Relaxed structures: Fd-3m LaMg2(111) on P63/mmc Mg(0001)

1 cell of LaMg2(111) on 4 of Mg(0001), with [01-1] along [11-20]; the film is strained by +1.5% and +1.5% in the plane and −1.0% along its normal. The learned potential PET-MAD placed the film on the substrate, for up to three pairs of terminations. DFT then relaxed up to 6 Å on each side of the interface, with the rest of the substrate held and the rest of the film rigid, and the same atoms of each slab alone.

The interface (6 La and 32 Mg atoms), relaxed in r2SCAN+rVV10:
38
Lattice="6.2835 0 0 -3.1418 5.4417 0 0 0 40.32" pbc="T T F"
Mg 1.571 0.907 7.42
Mg 4.713 0.907 7.42
Mg 0 3.628 7.42
Mg 3.142 3.628 7.42
Mg 0.001 1.813 10.036
Mg 3.143 1.813 10.036
Mg -1.57 4.534 10.036
Mg 1.572 4.534 10.036
Mg 1.571 0.907 12.633
Mg 4.713 0.907 12.633
Mg 0 3.628 12.633
Mg 3.142 3.628 12.633
Mg -0.011 1.815 15.209
Mg 3.141 1.814 15.205
Mg -1.576 4.528 15.205
Mg 1.563 4.534 15.236
Mg 1.576 0.895 17.74
Mg 4.718 0.87 17.819
Mg 0.028 3.629 17.82
Mg 3.131 3.625 17.803
Mg -0.028 1.818 20.283
Mg 3.151 1.82 20.275
Mg -1.583 4.505 20.276
La 1.556 4.531 21.901
Mg 1.563 0.898 22.677
La 4.718 2.702 23.359
Mg 0.005 5.423 25.144
Mg 3.152 5.421 25.147
Mg 1.578 2.703 25.151
La 4.721 2.701 27.005
Mg 1.578 4.519 27.651
La 1.578 0.888 28.299
Mg 4.717 0.89 30.145
Mg 0.003 3.603 30.14
Mg 3.15 3.605 30.137
La 1.581 0.889 31.941
Mg 4.713 2.698 32.735
La 1.568 4.508 33.044

The strained slab of Fd-3m LaMg2(111) alone (6 La and 12 Mg atoms), relaxed in r2SCAN+rVV10:
18
Lattice="6.2835 0 0 -3.1418 5.4417 0 0 0 25.92" pbc="T T F"
Mg 0.014 1.773 6.476
Mg 3.121 1.775 6.474
Mg -1.577 4.523 6.474
La 1.561 4.508 8.35
Mg 1.572 0.875 8.945
La 4.724 2.682 9.422
Mg 1.577 2.687 11.444
Mg 0.005 5.407 11.437
Mg 3.151 5.405 11.44
La 4.72 2.685 13.298
Mg 1.577 4.503 13.944
La 1.577 0.872 14.592
Mg 4.716 0.874 16.438
Mg 0.003 3.587 16.433
Mg 3.149 3.588 16.43
La 1.581 0.873 18.234
Mg 4.712 2.682 19.028
La 1.567 4.492 19.337

The interface (6 La and 32 Mg atoms), relaxed in r2SCAN+rVV10:
38
Lattice="6.2835 0 0 -3.1418 5.4417 0 0 0 40.32" pbc="T T F"
Mg 1.571 0.907 7.304
Mg 4.713 0.907 7.304
Mg 0 3.628 7.304
Mg 3.142 3.628 7.304
Mg 0.001 1.813 9.92
Mg 3.143 1.813 9.92
Mg -1.57 4.534 9.92
Mg 1.572 4.534 9.92
Mg 1.571 0.907 12.517
Mg 4.713 0.907 12.517
Mg 0 3.628 12.517
Mg 3.142 3.628 12.517
Mg -0.004 1.765 15.063
Mg -1.62 4.566 15.08
Mg 1.611 4.566 15.065
Mg 3.133 1.823 15.329
Mg 0.014 3.618 17.295
Mg 1.569 0.898 18.045
Mg 4.731 0.901 18.035
Mg 3.152 3.648 18.043
La 0.017 3.648 20.369
Mg 3.141 1.834 20.65
La -0.009 0.018 21.207
Mg 3.133 0.049 23.268
Mg 1.582 2.736 23.273
Mg 4.685 2.737 23.267
La -0.011 0.03 25.136
Mg -0.023 3.663 25.765
La 3.122 1.848 26.412
Mg -0.017 1.85 28.269
Mg -1.592 4.569 28.273
Mg 1.55 4.567 28.266
La 3.117 1.845 30.164
Mg 6.263 0.029 30.719
La -0.024 3.649 31.385
Mg 1.546 0.927 33.138
Mg 4.695 0.928 33.133
Mg 3.119 3.655 33.135

The strained slab of Fd-3m LaMg2(111) alone (6 La and 12 Mg atoms), relaxed in r2SCAN+rVV10:
18
Lattice="6.2835 0 0 -3.1418 5.4417 0 0 0 25.92" pbc="T T F"
La -0.012 3.669 6.524
Mg 3.158 1.84 6.879
La 0.035 0.016 7.63
Mg 3.158 0.039 9.457
Mg -1.565 2.742 9.457
Mg 1.588 2.748 9.452
La -0.007 0.041 11.342
Mg 0.011 3.66 11.96
La 3.156 1.844 12.607
Mg 0.017 1.846 14.464
Mg -1.558 4.565 14.468
Mg 1.583 4.564 14.461
La 3.151 1.841 16.359
Mg 0.013 0.025 16.914
La 0.01 3.645 17.581
Mg 1.579 0.923 19.333
Mg 4.729 0.924 19.328
Mg 3.152 3.651 19.33
